Relaxed structures from a DFT study of NH2 adsorbed on Mo(110) precovered with 8.0 O per nm²

They can include metastable forms and reference structures, such as a clean host or a free molecule. Learned potentials proposed many of the starting structures, and made any amorphous part.

A slab (H2Mo64NO9), relaxed in rev-vdW-DF2 with the first 32 atoms held:
76
Lattice="10.9074 0 0 -3.6358 10.2836 0 0 0 22.5" pbc="T T F"
Mo 0 0 6
Mo 2.727 0 6
Mo 5.454 0 6
Mo 8.181 0 6
Mo -0.909 2.571 6
Mo 1.818 2.571 6
Mo 4.545 2.571 6
Mo 7.272 2.571 6
Mo -1.818 5.142 6
Mo 0.909 5.142 6
Mo 3.636 5.142 6
Mo 6.363 5.142 6
Mo -2.727 7.713 6
Mo 0 7.713 6
Mo 2.727 7.713 6
Mo 5.454 7.713 6
Mo 0.909 1.285 8.226
Mo 3.636 1.285 8.226
Mo 6.363 1.285 8.226
Mo 9.089 1.285 8.226
Mo 0 3.856 8.226
Mo 2.727 3.856 8.226
Mo 5.454 3.856 8.226
Mo 8.181 3.856 8.226
Mo -0.909 6.427 8.226
Mo 1.818 6.427 8.226
Mo 4.545 6.427 8.226
Mo 7.272 6.427 8.226
Mo -1.818 8.998 8.226
Mo 0.909 8.998 8.226
Mo 3.636 8.998 8.226
Mo 6.363 8.998 8.226
Mo 0.924 5.138 10.448
Mo 6.332 5.16 10.436
Mo -0.015 7.736 10.445
Mo -3.621 10.274 10.438
Mo -0.933 10.28 10.417
Mo 1.806 10.278 10.437
Mo 4.542 10.273 10.433
Mo 1.831 2.549 10.47
Mo 4.527 2.567 10.497
Mo 7.253 2.574 10.49
Mo 9.992 2.574 10.488
Mo 3.614 5.129 10.491
Mo 9.074 5.161 10.487
Mo 2.732 7.702 10.509
Mo 5.441 7.721 10.48
Mo 8.159 7.739 10.509
Mo 0.994 1.291 12.631
Mo 0.797 9.066 12.576
Mo 3.72 1.289 12.678
Mo 6.465 1.289 12.671
Mo 9.178 1.286 12.665
Mo 0.022 3.87 12.654
Mo 5.461 3.921 12.675
Mo 8.027 3.959 12.695
Mo -0.893 6.377 12.665
Mo 4.604 6.403 12.712
Mo 7.214 6.413 12.672
Mo 1.717 6.508 12.7
Mo 3.574 9.066 12.693
Mo 6.261 9.15 12.739
Mo 2.585 3.929 12.829
Mo -1.851 8.978 12.759
O -0.339 2.213 13.827
O 5.096 2.33 13.82
O 7.834 2.252 13.842
O -1.335 4.757 13.832
O -2.305 7.243 13.846
O 2.112 8.171 13.816
O 2.371 2.234 13.871
O 3.13 5.526 13.87
O 4.941 8.064 13.879
N -3.247 9.524 14.364
H 0.287 0.131 14.866
H 7.757 8.785 15.073

A slab (H2Mo64NO9), relaxed in rev-vdW-DF2 with the first 32 atoms held:
76
Lattice="10.9074 0 0 -3.6358 10.2836 0 0 0 22.5" pbc="T T F"
Mo 0 0 6
Mo 2.727 0 6
Mo 5.454 0 6
Mo 8.181 0 6
Mo -0.909 2.571 6
Mo 1.818 2.571 6
Mo 4.545 2.571 6
Mo 7.272 2.571 6
Mo -1.818 5.142 6
Mo 0.909 5.142 6
Mo 3.636 5.142 6
Mo 6.363 5.142 6
Mo -2.727 7.713 6
Mo 0 7.713 6
Mo 2.727 7.713 6
Mo 5.454 7.713 6
Mo 0.909 1.285 8.226
Mo 3.636 1.285 8.226
Mo 6.363 1.285 8.226
Mo 9.089 1.285 8.226
Mo 0 3.856 8.226
Mo 2.727 3.856 8.226
Mo 5.454 3.856 8.226
Mo 8.181 3.856 8.226
Mo -0.909 6.427 8.226
Mo 1.818 6.427 8.226
Mo 4.545 6.427 8.226
Mo 7.272 6.427 8.226
Mo -1.818 8.998 8.226
Mo 0.909 8.998 8.226
Mo 3.636 8.998 8.226
Mo 6.363 8.998 8.226
Mo 8.174 0.009 10.44
Mo 1.821 2.562 10.431
Mo 4.554 2.576 10.413
Mo 7.273 2.588 10.425
Mo -0.013 7.737 10.421
Mo 2.731 0.007 10.49
Mo 5.459 0.026 10.48
Mo 10.897 0.003 10.523
Mo 9.976 2.571 10.457
Mo 0.895 5.141 10.479
Mo 3.621 5.144 10.507
Mo 6.377 5.128 10.484
Mo 9.083 5.158 10.474
Mo 2.714 7.727 10.496
Mo 5.459 7.71 10.461
Mo 8.164 7.706 10.49
Mo 6.297 1.262 12.607
Mo -0.924 6.441 12.645
Mo 0.828 1.333 12.709
Mo 3.519 1.349 12.673
Mo 9.013 1.326 12.652
Mo 2.83 3.816 12.689
Mo 5.513 3.811 12.672
Mo 8.223 3.837 12.744
Mo 0.102 3.851 12.664
Mo 4.543 6.45 12.668
Mo 1.654 6.508 12.7
Mo -1.764 8.908 12.691
Mo 0.836 8.937 12.678
Mo 3.644 8.959 12.69
Mo 6.253 9.067 12.715
Mo 7.112 6.46 12.838
O 2.255 0.347 13.838
O 1.478 4.796 13.842
O 4.188 4.8 13.83
O -1.231 4.9 13.845
O 3.171 7.348 13.847
O 2.117 9.98 13.805
O 10.358 0.4 13.858
O 6.847 4.811 13.905
O 7.658 8.07 13.868
N 8.424 2.445 14.376
H 7.576 2.315 14.939
H 9.197 2.619 15.031

A slab (H2Mo64NO9), relaxed in rev-vdW-DF2 with the first 32 atoms held:
76
Lattice="10.9074 0 0 -3.6358 10.2836 0 0 0 22.5" pbc="T T F"
Mo 0 0 6
Mo 2.727 0 6
Mo 5.454 0 6
Mo 8.181 0 6
Mo -0.909 2.571 6
Mo 1.818 2.571 6
Mo 4.545 2.571 6
Mo 7.272 2.571 6
Mo -1.818 5.142 6
Mo 0.909 5.142 6
Mo 3.636 5.142 6
Mo 6.363 5.142 6
Mo -2.727 7.713 6
Mo 0 7.713 6
Mo 2.727 7.713 6
Mo 5.454 7.713 6
Mo 0.909 1.285 8.226
Mo 3.636 1.285 8.226
Mo 6.363 1.285 8.226
Mo 9.089 1.285 8.226
Mo 0 3.856 8.226
Mo 2.727 3.856 8.226
Mo 5.454 3.856 8.226
Mo 8.181 3.856 8.226
Mo -0.909 6.427 8.226
Mo 1.818 6.427 8.226
Mo 4.545 6.427 8.226
Mo 7.272 6.427 8.226
Mo -1.818 8.998 8.226
Mo 0.909 8.998 8.226
Mo 3.636 8.998 8.226
Mo 6.363 8.998 8.226
Mo 8.166 0.028 10.392
Mo 0.889 5.172 10.437
Mo 5.441 7.736 10.432
Mo -0.899 10.27 10.429
Mo 1.83 10.283 10.427
Mo 7.256 10.281 10.424
Mo 1.802 2.568 10.472
Mo 4.533 2.565 10.511
Mo 7.273 2.551 10.481
Mo 9.984 2.573 10.481
Mo 6.37 5.137 10.462
Mo 9.059 5.147 10.51
Mo 3.63 5.171 10.492
Mo -2.709 7.697 10.525
Mo 0.016 7.706 10.525
Mo 2.741 7.742 10.463
Mo -0.04 3.851 12.598
Mo 3.606 8.975 12.64
Mo 6.248 9.062 12.556
Mo 6.443 1.232 12.672
Mo 1.021 1.272 12.664
Mo 3.745 1.251 12.691
Mo 9.154 1.273 12.662
Mo 2.581 3.921 12.674
Mo 5.462 3.877 12.671
Mo 4.524 6.395 12.682
Mo 7.172 6.503 12.693
Mo 0.788 9.04 12.67
Mo -1.921 9.073 12.685
Mo 1.748 6.318 12.772
Mo -0.854 6.367 12.842
Mo 8.033 3.922 12.857
O 2.386 2.234 13.844
O 5.117 2.222 13.834
O -0.356 2.29 13.805
O 4.091 4.771 13.845
O 3.083 7.445 13.844
O 7.532 8.182 13.823
O 7.81 2.22 13.872
O 8.469 5.539 13.935
O -0.557 8.218 13.894
N 0.504 5.972 14.478
H 0.585 5.09 14.995
H 0.405 6.731 15.164
